Relaxed structures from a DFT study of N on Ge's site at the I3 (T2) stacking fault on (0001) in Ge (P63/mmc)

They can include metastable forms, forms that only their symmetry keeps from distorting, and reference structures, such as a clean host or a free molecule. Many lattices were held, and may come from another functional. Learned potentials proposed many of the starting structures, and made any amorphous part.

A periodic cell with the fault and a point defect at one site (191 Ge and 1 N atoms, charge +1), relaxed in r2SCAN:
192
Lattice="11.9986 -6.9274 0 0 13.8548 0 0 0 26.3789" pbc="T T T"
Ge 5.992 -3.453 0.029
Ge 9.989 -3.457 0.025
Ge 7.986 0.003 0.029
Ge 6.011 3.471 0.026
Ge 10.008 3.475 0.028
Ge 0.005 6.916 0.029
Ge 3.995 6.915 0.029
Ge 8.013 6.93 0.028
Ge 2.001 10.379 0.025
Ge 0.068 0.039 0.08
Ge 3.933 0.039 0.08
Ge 2 3.387 0.079
Ge 5.956 -3.412 2.494
Ge 9.972 -3.447 2.488
Ge 7.933 0.014 2.494
Ge 6.028 3.48 2.488
Ge 10.045 3.517 2.493
Ge 0.023 6.864 2.494
Ge 3.979 6.864 2.494
Ge 8.068 6.94 2.493
Ge 2.001 10.359 2.488
Ge 0.271 0.156 2.598
Ge 3.731 0.155 2.598
Ge 2 3.155 2.597
Ge 10.095 -5.734 3.343
Ge 7.977 -2.297 3.34
Ge 3.918 -2.247 3.343
N 2 1.155 3.305
Ge 5.904 1.194 3.343
Ge 9.998 1.156 3.326
Ge 0.013 4.517 3.344
Ge 3.986 4.516 3.343
Ge 8.021 4.631 3.341
Ge 1.999 8.056 3.34
Ge 6 8.081 3.326
Ge 0.082 11.609 3.343
Ge 2 1.155 5.473
Ge 9.986 -5.759 5.8
Ge 7.998 -2.308 5.804
Ge 11.981 -2.304 5.8
Ge 6.012 1.168 5.8
Ge 9.999 1.155 5.796
Ge 4.017 4.623 5.8
Ge 8.001 4.62 5.805
Ge 2 8.08 5.804
Ge 5.999 8.082 5.796
Ge 0.006 11.528 5.8
Ge 3.995 11.528 5.8
Ge 0.021 0.012 6.52
Ge 3.981 0.012 6.52
Ge 2.001 3.441 6.52
Ge 6.004 -3.466 6.629
Ge 9.995 -3.46 6.644
Ge 8.004 -0.001 6.629
Ge 6.006 3.468 6.644
Ge 9.997 3.462 6.629
Ge 0 6.933 6.629
Ge 4.001 6.932 6.629
Ge 7.996 6.927 6.629
Ge 2.001 10.386 6.644
Ge 0.033 0.02 9.036
Ge 3.966 0.019 9.036
Ge 2 3.426 9.036
Ge 5.995 -3.462 9.101
Ge 9.992 -3.46 9.111
Ge 7.996 0.003 9.101
Ge 11.997 -0.004 9.101
Ge 6.005 3.468 9.11
Ge 10.002 3.465 9.101
Ge 4 6.924 9.101
Ge 8.002 6.931 9.101
Ge 2 10.384 9.111
Ge 10.014 -5.779 9.901
Ge 3.995 -2.292 9.901
Ge 7.992 -2.306 9.931
Ge 5.982 1.149 9.901
Ge 1.999 1.154 9.928
Ge 9.998 1.154 9.929
Ge 0.012 4.606 9.901
Ge 3.986 4.607 9.901
Ge 8.004 4.622 9.931
Ge 1.999 8.074 9.931
Ge 5.998 8.082 9.929
Ge 0.003 11.562 9.901
Ge 10.008 -5.779 12.364
Ge 4.001 -2.297 12.364
Ge 7.998 -2.308 12.382
Ge 5.99 1.148 12.364
Ge 2 1.155 12.384
Ge 9.999 1.155 12.38
Ge 0.011 4.615 12.364
Ge 3.989 4.615 12.364
Ge 8 4.62 12.382
Ge 2 8.082 12.382
Ge 6 8.083 12.38
Ge -0.001 11.558 12.364
Ge 8.005 -4.621 13.197
Ge 1.999 -1.155 13.202
Ge 5.998 -1.154 13.209
Ge 10.004 -1.158 13.197
Ge -0.001 2.31 13.202
Ge 4 2.31 13.202
Ge 7.992 2.306 13.197
Ge 1.999 5.773 13.209
Ge 5.993 5.77 13.197
Ge 9.999 5.774 13.209
Ge -0.001 9.244 13.197
Ge 3.999 9.244 13.197
Ge 7.999 -4.619 15.68
Ge 11.997 -4.618 15.682
Ge 1.999 -1.155 15.683
Ge 5.999 -1.154 15.689
Ge 9.999 -1.155 15.68
Ge 3.999 2.31 15.682
Ge 7.997 2.309 15.68
Ge 1.999 5.773 15.689
Ge 5.997 5.773 15.68
Ge 9.998 5.773 15.689
Ge -0.001 9.238 15.68
Ge 3.999 9.238 15.68
Ge 9.998 -5.77 16.511
Ge 3.999 -2.31 16.511
Ge 8.001 -2.309 16.515
Ge 11.997 -2.308 16.511
Ge 2 1.155 16.508
Ge 6 1.158 16.511
Ge 9.999 1.155 16.511
Ge 4.002 4.619 16.511
Ge 7.997 4.618 16.514
Ge 2 8.085 16.515
Ge 5.999 8.083 16.511
Ge 0.001 11.544 16.511
Ge 9.994 -5.77 18.965
Ge 7.998 -2.31 18.976
Ge 11.994 -2.308 18.965
Ge 1.998 1.154 18.963
Ge 6 1.157 18.965
Ge 9.997 1.154 18.971
Ge 4.002 4.619 18.965
Ge 7.997 4.618 18.975
Ge 1.998 8.083 18.976
Ge 5.998 8.082 18.971
Ge 0 11.542 18.965
Ge 3.997 11.542 18.965
Ge 5.995 -3.463 19.801
Ge 10.001 -3.465 19.804
Ge 4.003 -0.002 19.78
Ge 7.996 0.003 19.801
Ge 11.997 -0.003 19.801
Ge 1.999 3.469 19.78
Ge 5.996 3.463 19.805
Ge 10.001 3.464 19.801
Ge 4 6.925 19.801
Ge 8 6.93 19.801
Ge 11.993 6.925 19.78
Ge 1.999 10.394 19.804
Ge 5.993 -3.46 22.282
Ge 10.005 -3.466 22.286
Ge 4.007 -0.003 22.252
Ge 7.994 0.006 22.282
Ge 2 3.472 22.252
Ge 5.994 3.461 22.286
Ge 10.006 3.467 22.282
Ge -0.001 6.921 22.282
Ge 4.002 6.921 22.282
Ge 8.005 6.933 22.282
Ge 11.993 6.925 22.251
Ge 2 10.399 22.286
Ge 2 1.155 23.035
Ge 10.012 -5.777 23.122
Ge 3.996 -2.295 23.123
Ge 7.998 -2.308 23.1
Ge 5.985 1.15 23.123
Ge 9.999 1.155 23.111
Ge 0.01 4.609 23.123
Ge 3.989 4.609 23.123
Ge 7.999 4.619 23.1
Ge 2 8.082 23.1
Ge 5.999 8.082 23.112
Ge 0.003 11.56 23.122
Ge 1.999 1.154 25.485
Ge 10.024 -5.774 25.608
Ge 3.988 -2.287 25.609
Ge 7.991 -2.305 25.57
Ge 5.974 1.153 25.609
Ge 9.998 1.155 25.587
Ge 0.014 4.598 25.609
Ge 3.985 4.597 25.609
Ge 8.007 4.623 25.57
Ge 1.999 8.073 25.57
Ge 5.999 8.082 25.587
Ge 0.011 11.568 25.608

A periodic cell with the fault and a point defect at one site (191 Ge and 1 N atoms, charge +1), relaxed in r2SCAN:
192
Lattice="11.9986 -6.9274 0 0 13.8548 0 0 0 26.3789" pbc="T T T"
Ge 6.023 -3.476 0.037
Ge 10.082 -3.524 0.041
N 0.001 0.001 0.006
Ge 3.905 -0.039 0.04
Ge 7.999 0.001 0.023
Ge 1.918 3.402 0.04
Ge 5.977 3.452 0.038
Ge 10.012 3.567 0.041
Ge 4 6.927 0.023
Ge 8.095 6.888 0.041
Ge 0 6.955 0.037
Ge 1.988 10.494 0.041
Ge 0.001 0.001 2.169
Ge 6.002 -3.463 2.5
Ge 10.004 -3.445 2.497
Ge 4.013 -0.012 2.497
Ge 8 0.001 2.492
Ge 1.995 3.483 2.497
Ge 5.998 3.464 2.501
Ge 9.982 3.461 2.497
Ge 0.001 6.93 2.501
Ge 4 6.929 2.492
Ge 7.987 6.915 2.497
Ge 2.018 10.388 2.497
Ge 10.018 -5.784 3.218
Ge 1.98 1.144 3.218
Ge 0 11.569 3.218
Ge 4.004 -2.312 3.341
Ge 7.995 -2.305 3.326
Ge 6.004 1.156 3.326
Ge 9.998 1.151 3.326
Ge -0.001 4.625 3.341
Ge 4.002 4.622 3.326
Ge 7.993 4.615 3.341
Ge 2 8.078 3.326
Ge 5.994 8.084 3.326
Ge 10.032 -5.791 5.732
Ge 1.966 1.136 5.732
Ge 0 11.585 5.732
Ge 4.006 -2.312 5.804
Ge 8.002 -2.309 5.795
Ge 5.996 1.153 5.795
Ge 9.998 1.159 5.795
Ge 0 4.627 5.804
Ge 3.996 4.618 5.795
Ge 7.992 4.615 5.804
Ge 2 8.086 5.795
Ge 6.002 8.08 5.795
Ge 6.006 -3.466 6.63
Ge 10.003 -3.479 6.599
Ge 0.001 0.001 6.628
Ge 3.984 0.007 6.599
Ge 8 0.001 6.628
Ge 1.997 3.448 6.599
Ge 5.994 3.461 6.63
Ge 10.012 3.477 6.599
Ge 0.001 6.936 6.63
Ge 4 6.929 6.628
Ge 8.016 6.934 6.599
Ge 1.988 10.404 6.599
Ge 5.999 -3.464 9.103
Ge 9.998 -3.473 9.084
Ge -0.001 0 9.105
Ge 3.991 0.006 9.084
Ge 7.998 0.001 9.101
Ge 2 3.455 9.084
Ge 5.998 3.464 9.103
Ge 10.006 3.469 9.084
Ge -0.001 6.929 9.103
Ge 3.999 6.928 9.101
Ge 8.006 6.933 9.084
Ge 1.991 10.396 9.084
Ge 9.997 -5.773 9.928
Ge 3.994 -2.306 9.913
Ge 8.002 -2.311 9.922
Ge 11.997 -2.314 9.913
Ge 1.998 1.155 9.928
Ge 5.994 1.152 9.922
Ge 9.997 1.159 9.923
Ge 3.994 4.617 9.922
Ge 8.002 4.621 9.913
Ge 11.997 4.618 9.928
Ge 1.999 8.087 9.923
Ge 6.001 8.079 9.923
Ge 9.998 -5.772 12.382
Ge 3.999 -2.308 12.373
Ge 8.002 -2.308 12.379
Ge 2 1.155 12.383
Ge 5.998 1.153 12.379
Ge 9.997 1.158 12.379
Ge 0 4.618 12.373
Ge 3.996 4.619 12.379
Ge 7.999 4.62 12.373
Ge 2.001 8.085 12.379
Ge 6 8.08 12.379
Ge 0 11.546 12.383
Ge 7.996 -4.617 13.206
Ge 2 -1.155 13.206
Ge 5.998 -1.157 13.208
Ge 10 -1.153 13.208
Ge -0.001 2.311 13.206
Ge 4 2.31 13.206
Ge 7.996 2.311 13.208
Ge 1.997 5.774 13.208
Ge 5.998 5.771 13.208
Ge 9.996 5.772 13.206
Ge -0.001 9.235 13.206
Ge 4 9.238 13.208
Ge 7.994 -4.616 15.684
Ge 2.001 -1.156 15.685
Ge 5.999 -1.157 15.693
Ge 10 -1.152 15.693
Ge -0.001 2.312 15.684
Ge 4.003 2.312 15.684
Ge 7.996 2.31 15.693
Ge 1.997 5.775 15.693
Ge 5.998 5.771 15.693
Ge 9.996 5.772 15.685
Ge -0.001 9.232 15.684
Ge 4.002 9.237 15.693
Ge 9.995 -5.77 16.501
Ge 3.998 -2.308 16.524
Ge 8.003 -2.309 16.522
Ge 2.004 1.158 16.501
Ge 5.996 1.152 16.522
Ge 9.998 1.159 16.522
Ge 0 4.617 16.524
Ge 3.995 4.618 16.522
Ge 8 4.62 16.524
Ge 2.001 8.087 16.522
Ge 6.002 8.08 16.522
Ge 0 11.542 16.501
Ge 9.991 -5.769 18.951
Ge 3.993 -2.306 18.984
Ge 8.005 -2.312 18.981
Ge 2.006 1.158 18.951
Ge 5.993 1.15 18.981
Ge 9.997 1.161 18.981
Ge -0.001 4.612 18.984
Ge 3.992 4.616 18.981
Ge 8.003 4.621 18.984
Ge 2 8.089 18.981
Ge 6.004 8.078 18.981
Ge -0.001 11.538 18.951
Ge 0 0.001 19.73
Ge 6 -3.464 19.796
Ge 10.002 -3.477 19.817
Ge 3.986 0.004 19.817
Ge 7.999 0 19.806
Ge 1.996 3.45 19.817
Ge 5.999 3.464 19.796
Ge 10.009 3.474 19.817
Ge 0 6.928 19.796
Ge 3.999 6.928 19.806
Ge 8.013 6.932 19.817
Ge 1.989 10.401 19.817
Ge 0.003 0.002 22.183
Ge 6.009 -3.467 22.268
Ge 10.012 -3.486 22.306
Ge 3.975 0.002 22.305
Ge 8.001 0.001 22.284
Ge 1.989 3.442 22.306
Ge 5.992 3.46 22.268
Ge 10.014 3.487 22.306
Ge 0.001 6.939 22.268
Ge 4.001 6.929 22.284
Ge 8.026 6.93 22.306
Ge 1.987 10.414 22.306
Ge 4.011 -2.315 23.101
Ge 8.009 -2.319 23.104
Ge 5.986 1.152 23.104
Ge 10.004 1.169 23.105
Ge 0 4.633 23.101
Ge 3.99 4.608 23.104
Ge 7.988 4.612 23.102
Ge 1.995 8.096 23.105
Ge 6.013 8.08 23.105
Ge 10.067 -5.812 23.157
Ge 1.934 1.117 23.158
Ge 0 11.625 23.157
Ge 8.043 -2.36 25.569
Ge 4.028 -2.325 25.564
Ge 5.931 1.142 25.569
Ge 10.02 1.22 25.57
Ge 3.954 4.566 25.569
Ge 7.97 4.602 25.564
Ge 0 4.652 25.564
Ge 1.977 8.147 25.57
Ge 6.065 8.069 25.57
Ge 10.268 -5.927 25.675
Ge 1.729 0.999 25.676
Ge 0 11.857 25.676
